Relaxed structures: Pnma Ni2Si(001) on P63/mmc Ru(0001)

3 cells of Ni2Si(001) on 8 of Ru(0001), with [100] along [1-100]; the film is strained by −2.7% and −4.8% in the plane and +3.5% along its normal. The learned potential PET-MAD placed the film on the substrate, for up to three pairs of terminations. DFT then relaxed up to 6 Å on each side of the interface, with the rest of the substrate held and the rest of the film rigid, and the same atoms of each slab alone.

The interface (48 Ni, 48 Ru and 24 Si atoms), relaxed in r2SCAN+rVV10:
120
Lattice="0 4.6751 0 -10.7966 0 0 0 0 40.32" pbc="T T F"
Ru -8.097 1.557 7.276
Ru -5.398 1.557 7.276
Ru -2.698 1.557 7.276
Ru 0.001 1.557 7.276
Ru -9.446 3.895 7.276
Ru -6.747 3.895 7.276
Ru -4.048 3.895 7.276
Ru -1.349 3.895 7.276
Ru -9.447 0.779 9.328
Ru -6.748 0.779 9.328
Ru -4.049 0.779 9.328
Ru -1.349 0.779 9.328
Ru -8.097 3.117 9.328
Ru -5.398 3.117 9.328
Ru -2.699 3.117 9.328
Ru 0 3.117 9.328
Ru -8.098 1.557 11.48
Ru -5.399 1.557 11.48
Ru -2.7 1.557 11.48
Ru -0.001 1.557 11.48
Ru -9.448 3.895 11.48
Ru -6.749 3.895 11.48
Ru -4.049 3.895 11.48
Ru -1.35 3.895 11.48
Ru -9.451 0.794 13.62
Ru -6.749 0.791 13.611
Ru -4.046 0.794 13.62
Ru -1.35 0.778 13.615
Ru -8.099 3.125 13.625
Ru -5.398 3.125 13.625
Ru -2.696 3.135 13.637
Ru -0.005 3.135 13.637
Ru -8.082 1.54 15.718
Ru -5.415 1.54 15.718
Ru -2.689 1.579 15.725
Ru -0.012 1.579 15.725
Ru -6.749 3.93 15.748
Ru -9.456 3.886 15.756
Ru -4.042 3.886 15.756
Ru -1.351 3.877 15.802
Ru -9.438 0.847 17.746
Ru -4.059 0.846 17.746
Ru -1.35 0.869 17.762
Ru -8.052 3.08 17.772
Ru -5.446 3.079 17.771
Ru -6.749 0.807 17.998
Ru -10.761 3.09 18.003
Ru -2.737 3.09 18.003
Si -8.815 4.247 19.648
Si -4.685 4.248 19.648
Si -1.352 4.186 19.711
Ni -8.579 1.848 19.968
Ni -4.921 1.849 19.968
Ni -1.352 1.817 20.075
Ni -6.75 3.566 20.398
Ni -10.393 3.372 20.919
Ni -3.107 3.372 20.919
Si -6.75 1.377 21.23
Si -10.336 1.157 21.306
Si -3.164 1.157 21.306
Ni -8.465 0.021 21.897
Ni -5.035 0.021 21.897
Ni -1.352 0.036 22.01
Ni -8.567 2.359 22.507
Ni -4.933 2.359 22.507
Ni -1.352 2.36 22.589
Si -6.75 3.548 23.084
Si -10.34 3.556 23.23
Si -3.161 3.556 23.23
Ni -6.75 1.115 23.612
Ni -10.339 1.091 23.672
Ni -3.162 1.091 23.672
Ni -8.519 4.16 24.439
Ni -4.982 4.16 24.439
Ni -1.352 4.166 24.487
Si -8.539 1.713 24.911
Si -4.962 1.713 24.911
Si -1.352 1.713 24.922
Ni -10.349 2.901 25.592
Ni -6.75 2.901 25.592
Ni -3.152 2.901 25.592
Ni -10.349 0.564 26.16
Ni -6.75 0.564 26.16
Ni -3.151 0.564 26.16
Si -8.55 4.065 26.838
Si -4.951 4.065 26.838
Si -1.352 4.065 26.838
Ni -8.55 1.843 27.275
Ni -4.951 1.843 27.275
Ni -1.352 1.843 27.275
Ni -10.349 3.408 28.093
Ni -6.75 3.408 28.093
Ni -3.151 3.408 28.093
Si -10.348 1.162 28.505
Si -6.75 1.162 28.505
Si -3.151 1.162 28.505
Ni -8.55 4.67 29.219
Ni -4.951 4.67 29.219
Ni -1.353 4.67 29.219
Ni -8.548 2.336 29.741
Ni -4.949 2.336 29.741
Ni -1.351 2.336 29.741
Si -10.348 3.491 30.457
Si -6.749 3.491 30.457
Si -3.15 3.491 30.457
Ni -10.348 1.052 30.816
Ni -6.749 1.052 30.816
Ni -3.15 1.052 30.816
Ni -8.549 4.134 31.709
Ni -4.95 4.134 31.709
Ni -1.351 4.134 31.709
Si -8.549 1.646 32.298
Si -4.95 1.646 32.298
Si -1.351 1.646 32.298
Ni -10.349 2.869 32.701
Ni -6.75 2.869 32.701
Ni -3.151 2.869 32.701
Ni -10.348 0.482 33.139
Ni -6.749 0.482 33.139
Ni -3.15 0.482 33.139

The strained slab of Pnma Ni2Si(001) alone (48 Ni and 24 Si atoms), relaxed in r2SCAN+rVV10:
72
Lattice="0 4.6751 0 -10.7966 0 0 0 0 26.88" pbc="T T F"
Si -8.555 4.242 6.662
Si -4.956 4.242 6.662
Si -1.357 4.242 6.662
Ni -8.555 1.883 6.978
Ni -4.956 1.883 6.978
Ni -1.357 1.883 6.978
Ni -10.354 3.405 7.838
Ni -6.755 3.405 7.838
Ni -3.156 3.405 7.838
Si -10.354 1.151 8.131
Si -6.755 1.151 8.131
Si -3.156 1.151 8.131
Ni -8.555 0.041 8.987
Ni -4.956 0.041 8.987
Ni -1.357 0.041 8.987
Ni -8.555 2.382 9.478
Ni -4.956 2.382 9.478
Ni -1.357 2.382 9.478
Si -10.354 3.559 10.198
Si -6.755 3.559 10.198
Si -3.157 3.559 10.198
Ni -10.354 1.129 10.59
Ni -6.756 1.129 10.59
Ni -3.157 1.129 10.59
Ni -8.555 4.204 11.454
Ni -4.956 4.204 11.454
Ni -1.357 4.204 11.454
Si -8.555 1.751 11.875
Si -4.956 1.751 11.875
Si -1.357 1.751 11.875
Ni -10.355 2.928 12.57
Ni -6.756 2.928 12.57
Ni -3.157 2.928 12.57
Ni -10.355 0.591 13.138
Ni -6.756 0.591 13.138
Ni -3.157 0.591 13.138
Si -8.555 4.092 13.816
Si -4.956 4.092 13.816
Si -1.357 4.092 13.816
Ni -8.555 1.87 14.253
Ni -4.956 1.87 14.253
Ni -1.357 1.87 14.253
Ni -10.354 3.435 15.072
Ni -6.755 3.435 15.072
Ni -3.157 3.435 15.072
Si -10.354 1.188 15.483
Si -6.755 1.188 15.483
Si -3.156 1.188 15.483
Ni -8.556 0.021 16.197
Ni -4.957 0.021 16.197
Ni -1.358 0.021 16.197
Ni -8.553 2.363 16.719
Ni -4.955 2.363 16.719
Ni -1.356 2.363 16.719
Si -10.353 3.518 17.435
Si -6.754 3.518 17.435
Si -3.155 3.518 17.435
Ni -10.354 1.079 17.794
Ni -6.755 1.079 17.794
Ni -3.156 1.079 17.794
Ni -8.555 4.16 18.687
Ni -4.956 4.16 18.687
Ni -1.357 4.16 18.687
Si -8.554 1.673 19.276
Si -4.955 1.673 19.276
Si -1.356 1.673 19.276
Ni -10.354 2.896 19.679
Ni -6.755 2.896 19.679
Ni -3.156 2.896 19.679
Ni -10.353 0.508 20.118
Ni -6.754 0.508 20.118
Ni -3.155 0.508 20.118

The interface (48 Ni, 48 Ru and 24 Si atoms), relaxed in r2SCAN+rVV10:
120
Lattice="0 4.6751 0 -10.7966 0 0 0 0 40.32" pbc="T T F"
Ru -8.097 1.557 7.317
Ru -5.398 1.557 7.317
Ru -2.698 1.557 7.317
Ru 0.001 1.557 7.317
Ru -9.446 3.895 7.317
Ru -6.747 3.895 7.317
Ru -4.048 3.895 7.317
Ru -1.349 3.895 7.317
Ru -9.447 0.779 9.37
Ru -6.748 0.779 9.37
Ru -4.049 0.779 9.37
Ru -1.349 0.779 9.37
Ru -8.097 3.117 9.37
Ru -5.398 3.117 9.37
Ru -2.699 3.117 9.37
Ru 0 3.117 9.37
Ru -8.098 1.557 11.521
Ru -5.399 1.557 11.521
Ru -2.7 1.557 11.521
Ru -0.001 1.557 11.521
Ru -9.448 3.895 11.521
Ru -6.749 3.895 11.521
Ru -4.049 3.895 11.521
Ru -1.35 3.895 11.521
Ru -9.447 0.792 13.664
Ru -6.748 0.79 13.661
Ru -4.05 0.792 13.664
Ru -1.35 0.779 13.662
Ru -8.097 3.122 13.664
Ru -5.4 3.123 13.664
Ru -2.697 3.135 13.666
Ru -0.003 3.135 13.666
Ru -8.083 1.539 15.783
Ru -5.412 1.541 15.782
Ru -2.699 1.59 15.772
Ru 0.001 1.589 15.773
Ru -9.457 3.886 15.784
Ru -6.748 3.914 15.791
Ru -4.04 3.886 15.783
Ru -1.35 3.879 15.807
Ru -9.445 0.809 17.808
Ru -4.05 0.811 17.804
Ru -1.349 0.842 17.781
Ru -8.076 3.129 17.809
Ru -5.42 3.129 17.811
Ru -10.773 3.14 17.984
Ru -2.724 3.14 17.992
Ru -6.746 0.741 18.091
Ni -8.651 4.285 19.836
Ni -4.817 4.284 19.834
Si -8.588 1.854 19.876
Si -4.879 1.855 19.876
Si -1.337 1.906 19.915
Ni -1.337 4.287 19.865
Ni -6.734 2.982 20.642
Ni -10.354 2.965 20.854
Ni -3.115 2.965 20.857
Ni -6.733 0.663 21.089
Ni -10.342 0.655 21.272
Ni -3.126 0.654 21.274
Si -8.505 4.166 22.059
Si -4.963 4.166 22.058
Si -1.335 4.154 22.101
Ni -8.514 1.893 22.344
Ni -4.954 1.893 22.346
Ni -1.336 1.888 22.408
Ni -6.734 3.448 23.24
Ni -10.315 3.475 23.281
Ni -3.152 3.475 23.282
Si -6.734 1.224 23.62
Si -10.318 1.247 23.652
Si -3.15 1.248 23.653
Ni -8.518 0.076 24.379
Ni -4.95 0.077 24.379
Ni -1.335 0.091 24.39
Ni -8.531 2.405 24.913
Ni -4.937 2.405 24.913
Ni -1.335 2.418 24.93
Si -10.333 3.602 25.616
Si -6.734 3.602 25.616
Si -3.135 3.602 25.616
Ni -10.333 1.149 26.053
Ni -6.734 1.149 26.053
Ni -3.135 1.149 26.053
Ni -8.533 4.215 26.878
Ni -4.934 4.215 26.878
Ni -1.335 4.215 26.878
Si -8.533 1.762 27.315
Si -4.934 1.762 27.315
Si -1.336 1.762 27.315
Ni -10.333 2.936 27.992
Ni -6.734 2.936 27.992
Ni -3.135 2.936 27.992
Ni -10.333 0.591 28.52
Ni -6.734 0.591 28.52
Ni -3.135 0.591 28.52
Si -8.533 4.116 29.255
Si -4.934 4.116 29.255
Si -1.335 4.116 29.255
Ni -8.533 1.867 29.636
Ni -4.934 1.867 29.636
Ni -1.335 1.867 29.636
Ni -10.334 3.444 30.488
Ni -6.735 3.444 30.488
Ni -3.136 3.444 30.488
Si -10.333 1.148 30.86
Si -6.734 1.148 30.86
Si -3.135 1.148 30.86
Ni -8.535 4.671 31.759
Ni -4.936 4.671 31.759
Ni -1.337 4.671 31.759
Ni -8.535 2.352 32.065
Ni -4.936 2.352 32.065
Ni -1.337 2.352 32.065
Si -10.334 3.498 32.869
Si -6.735 3.498 32.869
Si -3.136 3.498 32.869
Ni -10.334 1.099 33.095
Ni -6.735 1.099 33.095
Ni -3.136 1.099 33.095

The strained slab of Pnma Ni2Si(001) alone (48 Ni and 24 Si atoms), relaxed in r2SCAN+rVV10:
72
Lattice="0 4.6751 0 -10.7966 0 0 0 0 26.88" pbc="T T F"
Ni -8.53 4.236 6.757
Ni -4.931 4.236 6.757
Ni -1.333 4.236 6.757
Si -8.53 1.825 6.986
Si -4.931 1.825 6.986
Si -1.333 1.825 6.986
Ni -10.33 2.976 7.784
Ni -6.731 2.976 7.784
Ni -3.132 2.976 7.784
Ni -10.33 0.657 8.079
Ni -6.731 0.657 8.079
Ni -3.132 0.657 8.079
Si -8.53 4.13 8.991
Si -4.931 4.13 8.991
Si -1.333 4.13 8.991
Ni -8.53 1.839 9.387
Ni -4.931 1.839 9.387
Ni -1.333 1.839 9.387
Ni -10.33 3.441 10.231
Ni -6.731 3.441 10.231
Ni -3.132 3.441 10.231
Si -10.33 1.213 10.644
Si -6.731 1.213 10.644
Si -3.132 1.213 10.644
Ni -8.53 0.046 11.339
Ni -4.931 0.046 11.339
Ni -1.333 0.046 11.339
Ni -8.53 2.381 11.905
Ni -4.931 2.381 11.905
Ni -1.333 2.381 11.905
Si -10.33 3.571 12.592
Si -6.731 3.571 12.592
Si -3.132 3.571 12.592
Ni -10.33 1.118 13.029
Ni -6.731 1.118 13.029
Ni -3.132 1.118 13.029
Ni -8.53 4.184 13.854
Ni -4.931 4.184 13.854
Ni -1.332 4.184 13.854
Si -8.53 1.73 14.291
Si -4.931 1.73 14.291
Si -1.333 1.73 14.291
Ni -10.33 2.904 14.969
Ni -6.731 2.904 14.969
Ni -3.132 2.904 14.969
Ni -10.33 0.559 15.496
Ni -6.731 0.559 15.496
Ni -3.132 0.559 15.496
Si -8.53 4.085 16.231
Si -4.931 4.085 16.231
Si -1.332 4.085 16.231
Ni -8.53 1.836 16.613
Ni -4.931 1.836 16.613
Ni -1.332 1.836 16.613
Ni -10.331 3.413 17.464
Ni -6.732 3.413 17.464
Ni -3.133 3.413 17.464
Si -10.33 1.117 17.836
Si -6.731 1.117 17.836
Si -3.132 1.117 17.836
Ni -8.532 4.64 18.735
Ni -4.933 4.64 18.735
Ni -1.334 4.64 18.735
Ni -8.531 2.321 19.041
Ni -4.933 2.321 19.041
Ni -1.334 2.321 19.041
Si -10.33 3.467 19.846
Si -6.731 3.467 19.846
Si -3.133 3.467 19.846
Ni -10.331 1.068 20.071
Ni -6.732 1.068 20.071
Ni -3.133 1.068 20.071

The interface (48 Ni, 48 Ru and 24 Si atoms), relaxed in r2SCAN+rVV10:
120
Lattice="0 4.6751 0 -10.7966 0 0 0 0 40.32" pbc="T T F"
Ru -8.097 1.557 7.159
Ru -5.398 1.557 7.159
Ru -2.698 1.557 7.159
Ru 0.001 1.557 7.159
Ru -9.446 3.895 7.159
Ru -6.747 3.895 7.159
Ru -4.048 3.895 7.159
Ru -1.349 3.895 7.159
Ru -9.447 0.779 9.211
Ru -6.748 0.779 9.211
Ru -4.049 0.779 9.211
Ru -1.349 0.779 9.211
Ru -8.097 3.117 9.211
Ru -5.398 3.117 9.211
Ru -2.699 3.117 9.211
Ru 0 3.117 9.211
Ru -8.098 1.557 11.363
Ru -5.399 1.557 11.363
Ru -2.7 1.557 11.363
Ru -0.001 1.557 11.363
Ru -9.448 3.895 11.363
Ru -6.749 3.895 11.363
Ru -4.049 3.895 11.363
Ru -1.35 3.895 11.363
Ru -9.448 0.771 13.509
Ru -6.741 0.78 13.512
Ru -4.05 0.777 13.509
Ru -1.359 0.78 13.512
Ru -8.095 3.13 13.506
Ru -5.389 3.133 13.511
Ru -2.71 3.133 13.511
Ru -0.005 3.13 13.506
Ru -10.783 1.554 15.59
Ru -8.114 1.554 15.59
Ru -5.387 1.593 15.615
Ru -2.713 1.594 15.616
Ru -9.448 3.855 15.661
Ru -6.746 3.856 15.65
Ru -4.05 3.893 15.683
Ru -1.354 3.857 15.65
Ru -6.776 0.791 17.601
Ru -1.325 0.793 17.601
Ru -9.448 0.732 17.73
Ru -4.051 0.849 17.662
Ru -10.768 3.092 17.721
Ru -8.127 3.093 17.721
Ru -5.426 3.104 17.835
Ru -2.674 3.104 17.837
Ni -4.056 4.38 19.713
Ni -7.651 4.562 19.675
Ni -0.462 4.559 19.674
Si -5.771 1.219 19.753
Si -2.339 1.219 19.75
Si -9.456 1.175 20.078
Ni -9.454 3.306 20.533
Ni -5.886 3.269 20.58
Ni -2.227 3.268 20.581
Ni -4.056 1.663 21.293
Ni -7.614 1.692 21.358
Ni -0.499 1.691 21.357
Si -4.057 3.842 21.912
Si -7.661 3.883 21.889
Si -0.452 3.882 21.89
Ni -5.844 0.437 22.498
Ni -2.269 0.437 22.499
Ni -9.455 0.459 22.485
Ni -9.455 2.785 23.084
Ni -5.858 2.772 23.092
Ni -2.256 2.771 23.092
Si -7.656 1.57 23.724
Si -4.057 1.562 23.703
Si -0.458 1.57 23.724
Ni -7.655 4.036 24.223
Ni -4.057 4.029 24.224
Ni -0.458 4.036 24.223
Ni -9.455 0.974 25.01
Ni -5.851 0.975 25.013
Ni -2.262 0.975 25.013
Si -9.455 3.413 25.474
Si -5.856 3.413 25.474
Si -2.257 3.413 25.474
Ni -7.656 2.239 26.151
Ni -4.057 2.239 26.151
Ni -0.458 2.239 26.151
Ni -7.656 4.576 26.718
Ni -4.057 4.576 26.718
Ni -0.458 4.576 26.718
Si -9.455 1.075 27.396
Si -5.856 1.075 27.396
Si -2.257 1.075 27.396
Ni -9.455 3.296 27.833
Ni -5.856 3.296 27.833
Ni -2.257 3.296 27.833
Ni -7.657 1.725 28.653
Ni -4.058 1.725 28.653
Ni -0.459 1.725 28.653
Si -7.656 3.966 29.081
Si -4.057 3.966 29.081
Si -0.458 3.966 29.081
Ni -9.456 0.457 29.769
Ni -5.857 0.457 29.769
Ni -2.258 0.457 29.769
Ni -9.458 2.797 30.285
Ni -5.859 2.797 30.285
Ni -2.26 2.797 30.285
Si -7.657 1.623 31.014
Si -4.058 1.623 31.014
Si -0.459 1.623 31.014
Ni -7.657 4.078 31.457
Ni -4.058 4.078 31.457
Ni -0.46 4.078 31.457
Ni -9.457 0.927 32.248
Ni -5.858 0.927 32.248
Ni -2.259 0.927 32.248
Si -9.456 3.371 32.685
Si -5.857 3.371 32.685
Si -2.258 3.371 32.685
Ni -7.657 2.197 33.229
Ni -4.058 2.197 33.229
Ni -0.46 2.197 33.229

The strained slab of Pnma Ni2Si(001) alone (48 Ni and 24 Si atoms), relaxed in r2SCAN+rVV10:
72
Lattice="0 4.6751 0 -10.7966 0 0 0 0 26.88" pbc="T T F"
Ni -7.657 4.417 6.602
Ni -4.058 4.416 6.602
Ni -0.46 4.417 6.602
Si -9.457 0.956 7.083
Si -5.858 0.956 7.083
Si -2.259 0.956 7.083
Ni -9.457 3.161 7.589
Ni -5.858 3.161 7.589
Ni -2.259 3.161 7.589
Ni -7.657 1.635 8.364
Ni -4.058 1.635 8.364
Ni -0.46 1.635 8.364
Si -7.657 3.854 8.817
Si -4.058 3.854 8.817
Si -0.46 3.854 8.817
Ni -9.457 0.37 9.541
Ni -5.858 0.37 9.541
Ni -2.259 0.37 9.541
Ni -9.457 2.698 10.073
Ni -5.858 2.698 10.073
Ni -2.259 2.698 10.073
Si -7.657 1.507 10.751
Si -4.059 1.507 10.751
Si -0.46 1.507 10.751
Ni -7.657 3.954 11.202
Ni -4.058 3.954 11.202
Ni -0.46 3.954 11.202
Ni -9.457 0.889 12.025
Ni -5.858 0.889 12.025
Ni -2.259 0.889 12.025
Si -9.457 3.336 12.477
Si -5.858 3.336 12.477
Si -2.259 3.336 12.477
Ni -7.657 2.161 13.154
Ni -4.059 2.161 13.154
Ni -0.46 2.161 13.154
Ni -7.658 4.499 13.722
Ni -4.059 4.499 13.722
Ni -0.46 4.499 13.722
Si -9.457 0.997 14.399
Si -5.858 0.997 14.399
Si -2.259 0.997 14.399
Ni -9.457 3.219 14.836
Ni -5.858 3.219 14.836
Ni -2.259 3.219 14.836
Ni -7.658 1.648 15.656
Ni -4.059 1.648 15.656
Ni -0.46 1.648 15.656
Si -7.658 3.888 16.084
Si -4.059 3.888 16.084
Si -0.46 3.888 16.084
Ni -9.458 0.38 16.772
Ni -5.859 0.38 16.772
Ni -2.26 0.38 16.772
Ni -9.459 2.72 17.288
Ni -5.861 2.72 17.288
Ni -2.262 2.72 17.288
Si -7.658 1.545 18.017
Si -4.059 1.545 18.017
Si -0.46 1.545 18.017
Ni -7.659 4.001 18.461
Ni -4.06 4.001 18.461
Ni -0.461 4.001 18.461
Ni -9.459 0.85 19.252
Ni -5.86 0.85 19.252
Ni -2.261 0.85 19.252
Si -9.458 3.294 19.689
Si -5.859 3.294 19.689
Si -2.26 3.294 19.689
Ni -7.659 2.12 20.232
Ni -4.06 2.12 20.232
Ni -0.461 2.12 20.232
